Relaxed crystal structures

Ba8Sr7Hg(O2)16 (P1), relaxed in r2SCAN:
{"group": "P1", "cell": {"a": 8.504, "b": 8.465, "c": 10.768, "alpha": 90.92, "beta": 90.83, "gamma": 78.17}, "sites": [["Hg", "1a", -0.0123, -0.0087, 0.0021], ["Sr", "1a", 0.4857, 0.0192, -0.0177], ["Sr", "1a", 0.0176, 0.474, 0.02], ["Sr", "1a", 0.5048, 0.5031, -0.0129], ["Sr", "1a", 0.013, -0.0167, 0.4995], ["Sr", "1a", 0.517, -0.0126, 0.519], ["Sr", "1a", -0.0139, 0.5079, 0.4828], ["Sr", "1a", 0.4843, 0.5128, 0.5158], ["Ba", "1a", 0.259, 0.2426, 0.2534], ["Ba", "1a", 0.7417, 0.252, 0.2498], ["Ba", "1a", 0.2572, 0.7458, 0.2423], ["Ba", "1a", 0.7435, 0.7531, 0.2428], ["Ba", "1a", 0.2419, 0.2543, 0.7466], ["Ba", "1a", 0.7536, 0.2527, 0.753], ["Ba", "1a", 0.2466, 0.7491, 0.7606], ["Ba", "1a", 0.7574, 0.7406, 0.7604], ["O", "1a", 0.3029, 0.3135, -0.001], ["O", "1a", 0.2051, 0.1853, 0.0016], ["O", "1a", 0.7851, 0.3346, -0.0012], ["O", "1a", 0.6814, 0.2133, 0], ["O", "1a", 0.33, 0.7863, -0.0002], ["O", "1a", 0.2161, 0.674, 0], ["O", "1a", 0.8423, 0.7505, 0.0044], ["O", "1a", 0.6683, 0.7447, -0.0006], ["O", "1a", 0.3217, 0.263, 0.5018], ["O", "1a", 0.1589, 0.2209, 0.4967], ["O", "1a", 0.7625, 0.3363, 0.505], ["O", "1a", 0.7347, 0.1674, 0.5023], ["O", "1a", 0.3074, 0.8042, 0.4986], ["O", "1a", 0.1904, 0.6966, 0.5079], ["O", "1a", 0.8029, 0.8141, 0.5013], ["O", "1a", 0.7037, 0.6889, 0.5021], ["O", "1a", 0.0413, 0.0409, 0.1864], ["O", "1a", 0.9603, 0.9561, 0.2748], ["O", "1a", 0.5433, 0.0439, 0.2103], ["O", "1a", 0.4558, 0.9535, 0.2929], ["O", "1a", 0.0577, 0.5509, 0.2562], ["O", "1a", 0.9463, 0.4387, 0.2504], ["O", "1a", 0.5447, 0.5443, 0.2175], ["O", "1a", 0.4505, 0.4517, 0.2921], ["O", "1a", 0.0419, 0.0402, 0.7261], ["O", "1a", 0.9553, 0.955, 0.8104], ["O", "1a", 0.5608, 0.0521, 0.7536], ["O", "1a", 0.4422, 0.9475, 0.7448], ["O", "1a", 0.0441, 0.545, 0.708], ["O", "1a", 0.9594, 0.4536, 0.7921], ["O", "1a", 0.5525, 0.5585, 0.7513], ["O", "1a", 0.4445, 0.4433, 0.7443]]}

TlBa6Sr6(O2)13 (P-1), relaxed in r2SCAN:
{"group": "P-1", "cell": {"a": 9.947, "b": 10.308, "c": 13.97, "alpha": 92.38, "beta": 92.36, "gamma": 119.73}, "sites": [["Tl", "1a", 0, 0, 0], ["Tl", "1g", 0, 0.5, 0.5], ["Sr", "2i", 0.2351, 0.8211, 0.3157], ["Sr", "2i", 0.4504, 0.7096, 0.6082], ["Sr", "2i", 0.7172, 0.5259, 0.9223], ["Sr", "2i", 0.9163, 0.4056, 0.2337], ["Sr", "2i", 0.1579, 0.2419, 0.5566], ["Sr", "2i", 0.3839, 0.0731, 0.8249], ["Ba", "2i", 0.2332, 0.3422, 0.815], ["Ba", "2i", 0.4558, 0.1922, 0.112], ["Ba", "2i", 0.7049, 0.0411, 0.4289], ["Ba", "2i", 0.9121, 0.88, 0.7256], ["Ba", "2i", 0.1588, 0.741, 0.0368], ["Ba", "2i", 0.3837, 0.5629, 0.3487], ["O", "2i", 0.1549, 0.9844, 0.1189], ["O", "2i", 0.0838, 0.8659, 0.1844], ["O", "2i", 0.4261, 0.831, 0.452], ["O", "2i", 0.2678, 0.7077, 0.4693], ["O", "2i", 0.6086, 0.6751, 0.7382], ["O", "2i", 0.5433, 0.5566, 0.8072], ["O", "2i", 0.887, 0.5189, 0.0681], ["O", "2i", 0.7258, 0.4031, 0.0803], ["O", "2i", 0.0823, 0.3604, 0.3494], ["O", "2i", 1.0007, 0.24, 0.415], ["O", "2i", 0.3462, 0.2141, 0.6857], ["O", "2i", 0.1896, 0.0926, 0.7028], ["O", "2i", 0.537, 0.0556, 0.9638], ["O", "2i", 0.0094, 0.2665, 0.1251], ["O", "2i", 0.8962, 0.1057, 0.1046], ["O", "2i", 0.9509, 0.6407, 0.3238], ["O", "2i", 0.7926, 0.5203, 0.341], ["O", "2i", 0.8641, 0.0349, 0.5848], ["O", "2i", 0.7376, 0.8759, 0.5635], ["O", "2i", 0.8085, 0.4086, 0.7974], ["O", "2i", 0.6545, 0.2843, 0.8171], ["O", "2i", 0.7602, 0.7615, 0.0075], ["O", "2i", 0.6219, 0.737, 0.0572], ["O", "2i", 0.6581, 0.1733, 0.2605], ["O", "2i", 0.5002, 0.055, 0.2822], ["O", "2i", 0.574, 0.524, 0.4763]]}

Ba7Sr6Hg(O2)14 (P-1), relaxed in r2SCAN:
{"group": "P-1", "cell": {"a": 7.594, "b": 10.229, "c": 10.173, "alpha": 59.86, "beta": 90.24, "gamma": 78.83}, "sites": [["Hg", "1a", 0, 0, 0], ["Ba", "1d", 0.5, 0, 0], ["Sr", "2i", 0.4205, 0.3016, 0.5419], ["Sr", "2i", 0.8517, 0.5588, 0.1782], ["Sr", "2i", 0.2837, 0.873, 0.6849], ["Ba", "2i", 0.9352, 0.2779, 0.5814], ["Ba", "2i", 0.3519, 0.5789, 0.1262], ["Ba", "2i", 0.7894, 0.8491, 0.7309], ["O", "2i", 0.7666, 0.1586, 0.8461], ["O", "2i", 0.6898, 0.116, 0.7442], ["O", "2i", 0.1275, 0.4966, 0.3684], ["O", "2i", 0.157, 0.3679, 0.3384], ["O", "2i", 0.5944, 0.7485, 0.9766], ["O", "2i", 0.5471, 0.6833, 0.8834], ["O", "2i", 0.9816, 0.0607, 0.5199], ["O", "2i", 0.2386, 0.2199, 0.7606], ["O", "2i", 0.2238, 0.069, 0.7784], ["O", "2i", 0.6153, 0.4927, 0.3782], ["O", "2i", 0.655, 0.3685, 0.3401], ["O", "2i", 0.0238, 0.7294, 0.9776], ["O", "2i", 0.119, 0.6765, 0.8787], ["O", "2i", 0.4866, 0.0613, 0.52]]}

Ba6Sr7Hg(O2)14 (P-1), relaxed in r2SCAN:
{"group": "P-1", "cell": {"a": 7.556, "b": 10.243, "c": 10.025, "alpha": 60.32, "beta": 88.56, "gamma": 77.97}, "sites": [["Sr", "1a", 0, 0, 0], ["Hg", "1d", 0.5, 0, 0], ["Sr", "2i", 0.4312, 0.2643, 0.6083], ["Sr", "2i", 0.8467, 0.5988, 0.1104], ["Sr", "2i", 0.2957, 0.8449, 0.7335], ["Ba", "2i", 0.9319, 0.3007, 0.5515], ["Ba", "2i", 0.3591, 0.5687, 0.1493], ["Ba", "2i", 0.7867, 0.8566, 0.7049], ["O", "2i", 0.7248, 0.1994, 0.7884], ["O", "2i", 0.6825, 0.0504, 0.8337], ["O", "2i", 0.1831, 0.4551, 0.4053], ["O", "2i", 0.1109, 0.4109, 0.3007], ["O", "2i", 0.546, 0.7892, 0.9307], ["O", "2i", 0.5905, 0.6487, 0.9161], ["O", "2i", 0.0254, 0.0316, 0.5476], ["O", "2i", 0.1767, 0.215, 0.7966], ["O", "2i", 0.2133, 0.0847, 0.7661], ["O", "2i", 0.6528, 0.5073, 0.337], ["O", "2i", 0.6254, 0.3517, 0.3773], ["O", "2i", 0.053, 0.7766, 0.942], ["O", "2i", 0.0961, 0.6572, 0.8954], ["O", "2i", 0.505, 0.0744, 0.4952]]}

Ba8Sr7Pb(O2)16 (P1), relaxed in r2SCAN:
{"group": "P1", "cell": {"a": 8.503, "b": 8.442, "c": 10.839, "alpha": 90.82, "beta": 90.62, "gamma": 77.87}, "sites": [["Pb", "1a", -0.0187, -0.0166, 0.0119], ["Sr", "1a", 0.4826, 0.0198, -0.019], ["Sr", "1a", 0.0173, 0.4756, 0.021], ["Sr", "1a", 0.5082, 0.4993, -0.0178], ["Sr", "1a", 0.0125, -0.0142, 0.487], ["Sr", "1a", 0.5151, -0.0138, 0.5205], ["Sr", "1a", -0.0141, 0.5101, 0.4811], ["Sr", "1a", 0.4867, 0.5071, 0.5199], ["Ba", "1a", 0.2603, 0.2436, 0.2594], ["Ba", "1a", 0.744, 0.2502, 0.253], ["Ba", "1a", 0.26, 0.747, 0.2472], ["Ba", "1a", 0.7413, 0.7513, 0.2446], ["Ba", "1a", 0.2416, 0.2543, 0.7447], ["Ba", "1a", 0.7598, 0.2469, 0.7479], ["Ba", "1a", 0.2423, 0.7519, 0.7538], ["Ba", "1a", 0.7578, 0.7421, 0.7551], ["O", "1a", 0.3086, 0.32, 0.0014], ["O", "1a", 0.2057, 0.196, 0.0046], ["O", "1a", 0.7864, 0.3256, -0.0035], ["O", "1a", 0.7064, 0.1854, 0], ["O", "1a", 0.3284, 0.78, -0.0019], ["O", "1a", 0.1767, 0.7179, 0.0004], ["O", "1a", 0.8428, 0.7582, 0.0019], ["O", "1a", 0.6709, 0.7455, -0.0026], ["O", "1a", 0.3337, 0.2669, 0.5049], ["O", "1a", 0.1688, 0.2303, 0.5014], ["O", "1a", 0.7681, 0.3316, 0.5035], ["O", "1a", 0.733, 0.1652, 0.5], ["O", "1a", 0.3114, 0.7991, 0.5009], ["O", "1a", 0.1903, 0.6955, 0.5034], ["O", "1a", 0.7992, 0.8102, 0.4999], ["O", "1a", 0.7007, 0.6843, 0.5013], ["O", "1a", 0.0569, 0.0528, 0.2699], ["O", "1a", 0.9476, 0.9406, 0.2503], ["O", "1a", 0.5424, 0.0423, 0.206], ["O", "1a", 0.4617, 0.9548, 0.2956], ["O", "1a", 0.0591, 0.5515, 0.2542], ["O", "1a", 0.9443, 0.4428, 0.2478], ["O", "1a", 0.5421, 0.5393, 0.2077], ["O", "1a", 0.4571, 0.4565, 0.2971], ["O", "1a", 0.046, 0.0425, 0.7128], ["O", "1a", 0.9531, 0.951, 0.7887], ["O", "1a", 0.5577, 0.0544, 0.7542], ["O", "1a", 0.4417, 0.947, 0.7471], ["O", "1a", 0.0419, 0.5428, 0.7058], ["O", "1a", 0.9603, 0.4556, 0.795], ["O", "1a", 0.5548, 0.5569, 0.7518], ["O", "1a", 0.4445, 0.444, 0.7504]]}

Ba8Sr7Pd(O2)16 (P1), relaxed in r2SCAN:
{"group": "P1", "cell": {"a": 8.431, "b": 8.351, "c": 10.903, "alpha": 90.88, "beta": 90.68, "gamma": 79.98}, "sites": [["Pd", "1a", -0.0031, -0.017, -0.0069], ["Sr", "1a", 0.4764, 0.0122, -0.0239], ["Sr", "1a", 0.005, 0.4829, 0.0226], ["Sr", "1a", 0.5104, 0.5005, 0.017], ["Sr", "1a", 0.0166, -0.0138, 0.5004], ["Sr", "1a", 0.5155, -0.0127, 0.5211], ["Sr", "1a", -0.0176, 0.5083, 0.4779], ["Sr", "1a", 0.4868, 0.5104, 0.4826], ["Ba", "1a", 0.2529, 0.235, 0.2632], ["Ba", "1a", 0.7474, 0.2374, 0.2418], ["Ba", "1a", 0.2497, 0.7553, 0.2356], ["Ba", "1a", 0.7478, 0.7641, 0.2449], ["Ba", "1a", 0.2393, 0.2565, 0.739], ["Ba", "1a", 0.7525, 0.2526, 0.757], ["Ba", "1a", 0.2462, 0.7389, 0.7624], ["Ba", "1a", 0.7549, 0.7394, 0.755], ["O", "1a", 0.2338, 0.2384, 0.0168], ["O", "1a", 0.1578, 0.1244, -0.06], ["O", "1a", 0.7749, 0.3348, -0.0001], ["O", "1a", 0.6594, 0.2199, 0.0009], ["O", "1a", 0.3443, 0.7657, -0.0003], ["O", "1a", 0.232, 0.6472, 0.002], ["O", "1a", 0.8778, 0.7795, 0.016], ["O", "1a", 0.7027, 0.7662, 0.0005], ["O", "1a", 0.331, 0.2654, 0.5021], ["O", "1a", 0.1643, 0.2279, 0.4994], ["O", "1a", 0.8311, 0.2668, 0.4971], ["O", "1a", 0.6645, 0.2286, 0.4916], ["O", "1a", 0.2996, 0.813, 0.4875], ["O", "1a", 0.1995, 0.6851, 0.5032], ["O", "1a", 0.803, 0.8198, 0.5012], ["O", "1a", 0.7041, 0.6899, 0.5021], ["O", "1a", 0.0413, 0.0387, 0.1725], ["O", "1a", 0.9706, 0.9626, 0.2749], ["O", "1a", 0.5309, 0.0384, 0.2003], ["O", "1a", 0.4607, 0.954, 0.2992], ["O", "1a", 0.058, 0.5509, 0.2551], ["O", "1a", 0.9385, 0.4424, 0.2481], ["O", "1a", 0.557, 0.5535, 0.2518], ["O", "1a", 0.4393, 0.4426, 0.2445], ["O", "1a", 0.0362, 0.0292, 0.7225], ["O", "1a", 0.9543, 0.9463, 0.8122], ["O", "1a", 0.5598, 0.0501, 0.7507], ["O", "1a", 0.4438, 0.9381, 0.7437], ["O", "1a", 0.0341, 0.5421, 0.699], ["O", "1a", 0.9626, 0.4618, 0.7992], ["O", "1a", 0.5414, 0.5405, 0.7072], ["O", "1a", 0.4553, 0.45, 0.7932]]}

Ba7Sr6Cd(O2)14 (P-1), relaxed in r2SCAN:
{"group": "P-1", "cell": {"a": 7.552, "b": 10.197, "c": 10.064, "alpha": 60.6, "beta": 89.67, "gamma": 78.4}, "sites": [["Cd", "1a", 0, 0, 0], ["Ba", "1d", 0.5, 0, 0], ["Sr", "2i", 0.4174, 0.306, 0.5372], ["Sr", "2i", 0.84, 0.5708, 0.16], ["Sr", "2i", 0.3258, 0.8569, 0.7197], ["Ba", "2i", 0.9325, 0.2761, 0.5781], ["Ba", "2i", 0.3436, 0.582, 0.135], ["Ba", "2i", 0.8015, 0.8613, 0.7182], ["O", "2i", 0.7551, 0.1642, 0.8337], ["O", "2i", 0.6774, 0.1213, 0.7298], ["O", "2i", 0.1181, 0.4966, 0.3679], ["O", "2i", 0.1458, 0.3726, 0.3291], ["O", "2i", 0.5603, 0.7753, 0.9508], ["O", "2i", 0.6088, 0.6447, 0.9228], ["O", "2i", 0.0425, 0.0229, 0.5492], ["O", "2i", 0.2355, 0.2156, 0.7596], ["O", "2i", 0.1947, 0.0621, 0.8066], ["O", "2i", 0.6189, 0.4938, 0.3725], ["O", "2i", 0.6561, 0.3686, 0.3334], ["O", "2i", 0.0143, 0.759, 0.9815], ["O", "2i", 0.1155, 0.6959, 0.8886], ["O", "2i", 0.4853, 0.0663, 0.5133]]}

Ba7Sr6Hg(O2)14 (P-1), relaxed in r2SCAN:
{"group": "P-1", "cell": {"a": 7.547, "b": 10.362, "c": 10.063, "alpha": 59.3, "beta": 88.4, "gamma": 79.11}, "sites": [["Hg", "1a", 0, 0, 0], ["Ba", "1d", 0.5, 0, 0], ["Sr", "2i", 0.4354, 0.2989, 0.5538], ["Sr", "2i", 0.8819, 0.5627, 0.1553], ["Sr", "2i", 0.2483, 0.8495, 0.7108], ["Ba", "2i", 0.9271, 0.2811, 0.5787], ["Ba", "2i", 0.3656, 0.5745, 0.1405], ["Ba", "2i", 0.7688, 0.8574, 0.7161], ["O", "2i", 0.6737, 0.2162, 0.7828], ["O", "2i", 0.6853, 0.0978, 0.7411], ["O", "2i", 0.1239, 0.4953, 0.3688], ["O", "2i", 0.1709, 0.362, 0.3484], ["O", "2i", 0.6072, 0.7359, 0.9789], ["O", "2i", 0.5298, 0.6881, 0.8802], ["O", "2i", 0.9841, 0.0617, 0.5179], ["O", "2i", 0.2239, 0.2067, 0.7741], ["O", "2i", 0.1777, 0.0565, 0.827], ["O", "2i", 0.6388, 0.4883, 0.3768], ["O", "2i", 0.6693, 0.3663, 0.338], ["O", "2i", 0.0611, 0.7722, 0.9449], ["O", "2i", 0.0786, 0.6393, 0.9211], ["O", "2i", 0.4513, 0.0365, 0.5426]]}

Ba7Sr6Hg(O2)14 (P1), relaxed in r2SCAN:
{"group": "P1", "cell": {"a": 7.523, "b": 10.013, "c": 10.138, "alpha": 61.29, "beta": 79.21, "gamma": 89.63}, "sites": [["Ba", "1a", 0, 0, 0], ["Ba", "1a", 0.0659, 0.8575, 0.722], ["Ba", "1a", 0.2087, 0.5631, 0.1566], ["Ba", "1a", 0.5702, 0.8572, 0.711], ["Ba", "1a", 0.6398, 0.6998, 0.4277], ["Ba", "1a", 0.7858, 0.4167, 0.8447], ["Ba", "1a", 0.9217, 0.1412, 0.2941], ["Sr", "1a", 0.1438, 0.716, 0.4423], ["Sr", "1a", 0.2776, 0.4306, 0.8772], ["Sr", "1a", 0.3544, 0.2839, 0.5702], ["Sr", "1a", 0.4324, 0.1281, 0.2668], ["Sr", "1a", 0.5016, 0.9877, 0.9983], ["Sr", "1a", 0.709, 0.5551, 0.1277], ["Hg", "1a", 0.8534, 0.2967, 0.5583], ["O", "1a", 0.0096, 0.5707, 0.9409], ["O", "1a", 0.0638, 0.4201, 0.6241], ["O", "1a", 0.0775, 0.1622, 0.512], ["O", "1a", 0.0992, 0.3063, 0.7756], ["O", "1a", 0.2007, 0.2581, 0.3621], ["O", "1a", 0.2117, 0.9886, 0.2021], ["O", "1a", 0.2552, 0.1438, 0.0649], ["O", "1a", 0.2761, 0.8516, 0.9235], ["O", "1a", 0.3081, 0.0104, 0.7937], ["O", "1a", 0.3286, 0.701, 0.6397], ["O", "1a", 0.3602, 0.8593, 0.5082], ["O", "1a", 0.3734, 0.571, 0.3657], ["O", "1a", 0.4769, 0.6936, 0.2141], ["O", "1a", 0.4824, 0.408, 0.0712], ["O", "1a", 0.5125, 0.5656, 0.9392], ["O", "1a", 0.5287, 0.4188, 0.686], ["O", "1a", 0.5874, 0.1373, 0.4585], ["O", "1a", 0.6007, 0.2681, 0.7345], ["O", "1a", 0.6678, 0.2972, 0.3878], ["O", "1a", 0.6838, 0.982, 0.1996], ["O", "1a", 0.7154, 0.143, 0.0759], ["O", "1a", 0.7622, 0.8366, 0.9334], ["O", "1a", 0.7858, 0.9989, 0.8071], ["O", "1a", 0.8525, 0.7018, 0.6299], ["O", "1a", 0.8761, 0.5558, 0.3175], ["O", "1a", 0.8804, 0.8625, 0.5074], ["O", "1a", 0.9696, 0.7095, 0.2602], ["O", "1a", 0.9783, 0.4104, 0.0649]]}
